Relaxed structures from a DFT study of trisilylamine adsorbed on bare amorphous InGaZnO4

They can include metastable forms and reference structures, such as a clean host or a free molecule. Learned potentials proposed many of the starting structures, and made any amorphous part.

A slab (Ga12H15In12NO51Si3Zn12), relaxed in r2SCAN+rVV10 with the first 49 atoms held:
106
Lattice="10.829 0 0 0.3179 10.7511 0 0 0 32" pbc="T T F"
H 6.159 1.301 5.038
H 9.985 6.903 5
O 6.706 1.677 5.732
H 1.831 8.44 5.737
O 10.09 6.826 5.95
H 6.772 5.285 6.134
O 8.868 9.608 6.05
O 2.513 8.651 6.381
H 3.297 10.146 6.561
Zn 3.717 7.121 6.902
Zn 6.086 3.032 7.03
O 6.423 4.947 6.963
O 2.601 5.678 7.016
In 7.698 0.346 7.124
Zn 0.766 6.134 7.088
Ga 9.493 8.29 7.071
O 3.888 10.652 7.162
O 5.386 7.717 7.442
O 4.489 2.702 8.114
O 0.259 7.92 8.051
O 1.716 3.176 8.243
Zn 1.709 9.127 8.236
Ga 4.83 9.322 8.173
O 7.258 2.042 8.269
In 2.622 1.39 8.402
H 9.552 5.044 8.396
O 10.501 5.272 8.447
O 8.415 7.617 8.45
O 6.345 10.305 8.376
In 3.377 4.463 8.578
In 6.727 6.307 8.645
O 9.246 10.389 8.787
O 0.994 0.127 8.881
O 3.435 8.629 9.243
In 5.629 1.426 9.6
O 8.09 4.944 9.619
O 4.987 5.459 9.582
Ga 10.218 0.599 9.681
O 9.913 2.411 9.734
Zn 8.079 2.971 9.749
In 10.23 7.105 9.838
In 7.68 9.351 9.783
In 0.573 3.853 9.89
O 3.678 0.929 10.12
O 2.184 5.177 10.183
Zn 4.381 7.154 10.381
O 6.287 7.765 10.385
O 6.467 2.804 10.964
Zn 2.419 8.977 10.968
O 6.571 0.072 10.995
O 0.612 8.393 11.037
O 10.428 5.514 11.2
O 8.837 8.293 11.163
O 1.516 2.46 11.327
Zn 5.706 4.56 11.283
Ga 8.692 4.994 11.418
O 9.989 0.258 11.522
Ga 2.933 1.265 11.828
O 3.269 7.307 11.938
Ga 7.156 7.523 12.11
Ga 10.197 9.227 12.139
In 2.419 5.391 12.219
O 7.161 5.671 12.167
O 8.99 3.377 12.264
O 2.986 10.213 12.27
In 10.661 2.021 12.524
O 4.295 4.567 12.622
In 6.453 1.189 12.66
O 4.399 1.692 12.903
O 5.884 8.429 13.255
Zn 3.976 8.507 13.34
O 8.46 7.837 13.518
O 1.525 1.456 13.74
O 1.276 4.617 13.802
Ga 4.741 3.284 13.867
O 10.726 9.627 13.9
Zn 1.904 10.348 13.929
O 6.586 2.893 13.967
Ga 8.323 3.394 14.023
O 7.656 10.683 14.153
O 9.595 2.078 14.406
Ga 7.181 8.954 14.485
O 8.91 5 14.735
O 2.608 8.741 14.678
Zn 9.164 0.196 14.805
Ga 10.779 5.041 15.008
Zn 0.882 8.161 14.99
In 1.983 2.892 15.121
Ga 8.695 6.86 15.079
O 3.881 3.336 15.433
O 10.551 6.806 15.482
O 7.568 7.959 15.974
O 0.393 3.723 16.211
H 0.715 1.45 16.256
H 6.972 1.696 16.518
H 0.709 9.422 16.572
H 9.005 3.002 16.72
N 9.36 0.55 16.812
Si 10.322 2.289 16.805
Si 7.72 0.82 17.443
Si 10.59 10.028 17.581
H 7.356 10.259 17.551
H 9.709 8.935 18.044
H 10.675 2.304 18.249
H 0.628 10.527 18.672
H 7.816 1.448 18.784

A slab (Ga12H15In12NO51Si3Zn12), relaxed in r2SCAN+rVV10 with the first 49 atoms held:
106
Lattice="10.829 0 0 0.3179 10.7511 0 0 0 32" pbc="T T F"
H 6.159 1.301 5.038
H 9.985 6.903 5
O 6.706 1.677 5.732
H 1.831 8.44 5.737
O 10.09 6.826 5.95
H 6.772 5.285 6.134
O 8.868 9.608 6.05
O 2.513 8.651 6.381
H 3.297 10.146 6.561
Zn 3.717 7.121 6.902
Zn 6.086 3.032 7.03
O 6.423 4.947 6.963
O 2.601 5.678 7.016
In 7.698 0.346 7.124
Zn 0.766 6.134 7.088
Ga 9.493 8.29 7.071
O 3.888 10.652 7.162
O 5.386 7.717 7.442
O 4.489 2.702 8.114
O 0.259 7.92 8.051
O 1.716 3.176 8.243
Zn 1.709 9.127 8.236
Ga 4.83 9.322 8.173
O 7.258 2.042 8.269
In 2.622 1.39 8.402
H 9.552 5.044 8.396
O 10.501 5.272 8.447
O 8.415 7.617 8.45
O 6.345 10.305 8.376
In 3.377 4.463 8.578
In 6.727 6.307 8.645
O 9.246 10.389 8.787
O 0.994 0.127 8.881
O 3.435 8.629 9.243
In 5.629 1.426 9.6
O 8.09 4.944 9.619
O 4.987 5.459 9.582
Ga 10.218 0.599 9.681
O 9.913 2.411 9.734
Zn 8.079 2.971 9.749
In 10.23 7.105 9.838
In 7.68 9.351 9.783
In 0.573 3.853 9.89
O 3.678 0.929 10.12
O 2.184 5.177 10.183
Zn 4.381 7.154 10.381
O 6.287 7.765 10.385
O 6.467 2.804 10.964
Zn 2.419 8.977 10.968
O 6.557 0.067 10.991
O 0.607 8.41 11.004
O 10.436 5.524 11.192
O 8.83 8.294 11.184
Zn 5.695 4.556 11.291
O 1.492 2.466 11.431
Ga 8.704 4.987 11.422
O 9.988 0.285 11.525
Ga 2.919 1.27 11.789
O 3.233 7.318 11.918
Ga 7.124 7.502 12.108
Ga 10.205 9.257 12.092
In 2.363 5.401 12.225
O 7.16 5.651 12.159
O 9.044 3.413 12.316
O 2.864 10.268 12.29
O 4.265 4.601 12.617
In 6.407 1.185 12.655
In 10.653 2.003 12.651
O 4.358 1.715 12.859
O 5.79 8.349 13.238
Zn 3.903 8.46 13.374
O 8.351 7.806 13.553
Ga 4.708 3.298 13.831
O 1.254 4.72 13.841
O 6.548 2.916 13.903
O 10.666 9.602 13.879
O 1.375 1.501 14.043
Ga 8.294 3.38 14.04
Zn 1.905 10.413 14.019
O 7.468 10.617 14.149
O 9.372 1.919 14.391
Ga 7.03 8.881 14.506
Zn 9.002 0.09 14.672
O 2.513 8.729 14.667
Zn 0.809 8.065 14.797
O 8.881 4.938 14.854
Ga 8.628 6.798 15.079
In 1.982 3.074 15.238
Ga 10.778 5.035 15.185
H 4.47 0.554 15.399
O 3.953 3.248 15.448
O 10.468 6.843 15.488
O 7.487 7.885 15.993
H 4.922 8.307 15.971
H 6.283 1.947 16.369
O 0.537 3.86 16.383
H 9.006 10.208 16.361
Si 5.222 0.955 16.62
N 6.358 10.229 17.154
Si 5.303 8.842 17.312
Si 8.017 10.235 17.564
H 4.273 1.396 17.668
H 4.033 9.383 17.873
H 8.055 0.784 18.18
H 5.835 7.806 18.215
H 8.439 9.098 18.4

A slab (Ga12H15In12NO51Si3Zn12), relaxed in r2SCAN+rVV10 with the first 49 atoms held:
106
Lattice="10.829 0 0 0.3179 10.7511 0 0 0 32" pbc="T T F"
H 6.159 1.301 5.038
H 9.985 6.903 5
O 6.706 1.677 5.732
H 1.831 8.44 5.737
O 10.09 6.826 5.95
H 6.772 5.285 6.134
O 8.868 9.608 6.05
O 2.513 8.651 6.381
H 3.297 10.146 6.561
Zn 3.717 7.121 6.902
Zn 6.086 3.032 7.03
O 6.423 4.947 6.963
O 2.601 5.678 7.016
In 7.698 0.346 7.124
Zn 0.766 6.134 7.088
Ga 9.493 8.29 7.071
O 3.888 10.652 7.162
O 5.386 7.717 7.442
O 4.489 2.702 8.114
O 0.259 7.92 8.051
O 1.716 3.176 8.243
Zn 1.709 9.127 8.236
Ga 4.83 9.322 8.173
O 7.258 2.042 8.269
In 2.622 1.39 8.402
H 9.552 5.044 8.396
O 10.501 5.272 8.447
O 8.415 7.617 8.45
O 6.345 10.305 8.376
In 3.377 4.463 8.578
In 6.727 6.307 8.645
O 9.246 10.389 8.787
O 0.994 0.127 8.881
O 3.435 8.629 9.243
In 5.629 1.426 9.6
O 8.09 4.944 9.619
O 4.987 5.459 9.582
Ga 10.218 0.599 9.681
O 9.913 2.411 9.734
Zn 8.079 2.971 9.749
In 10.23 7.105 9.838
In 7.68 9.351 9.783
In 0.573 3.853 9.89
O 3.678 0.929 10.12
O 2.184 5.177 10.183
Zn 4.381 7.154 10.381
O 6.287 7.765 10.385
O 6.467 2.804 10.964
Zn 2.419 8.977 10.968
O 6.612 0.108 10.949
O 0.568 8.478 10.934
O 10.424 5.546 11.196
Zn 5.723 4.576 11.292
O 1.511 2.474 11.402
Ga 8.691 5.008 11.429
O 8.768 8.316 11.37
O 10.003 0.331 11.532
Ga 2.933 1.281 11.8
O 3.188 7.295 11.903
Ga 10.222 9.317 12.086
In 2.395 5.343 12.218
O 7.169 5.709 12.171
Ga 7.085 7.567 12.17
O 9.043 3.442 12.341
O 2.836 10.275 12.273
In 6.463 1.225 12.618
O 4.3 4.584 12.618
In 10.681 2.053 12.655
O 4.385 1.69 12.88
O 5.715 8.605 12.982
Zn 3.867 8.545 13.269
O 1.24 4.541 13.743
Ga 4.738 3.282 13.848
O 6.571 2.915 13.937
O 10.706 9.551 13.871
O 1.438 1.509 13.984
O 7.909 7.791 13.952
Zn 1.892 10.422 14.012
O 7.58 10.641 14.012
Ga 8.315 3.357 14.075
O 9.419 1.907 14.403
Ga 6.662 9.125 14.498
Zn 9.034 0.034 14.717
O 2.627 8.796 14.694
Zn 0.969 8.045 14.76
O 8.892 4.905 14.927
Ga 10.814 4.929 15.094
In 2.036 3.027 15.239
Ga 8.752 6.778 15.16
O 10.615 6.754 15.193
O 3.978 3.32 15.456
H 5.911 9.112 15.833
H 0.728 0.364 16.306
O 0.571 3.821 16.361
H 7.222 1.501 16.678
O 8.34 7.627 16.712
N 9.394 10.338 16.838
H 0.698 8.804 16.938
Si 11.12 10.211 17.209
H 9.508 2.14 17.345
Si 8.419 1.144 17.469
Si 8.497 8.944 17.594
H 7.19 9.53 17.96
H 0.577 10.546 18.622
H 9.301 8.669 18.814
H 8.069 0.948 18.896
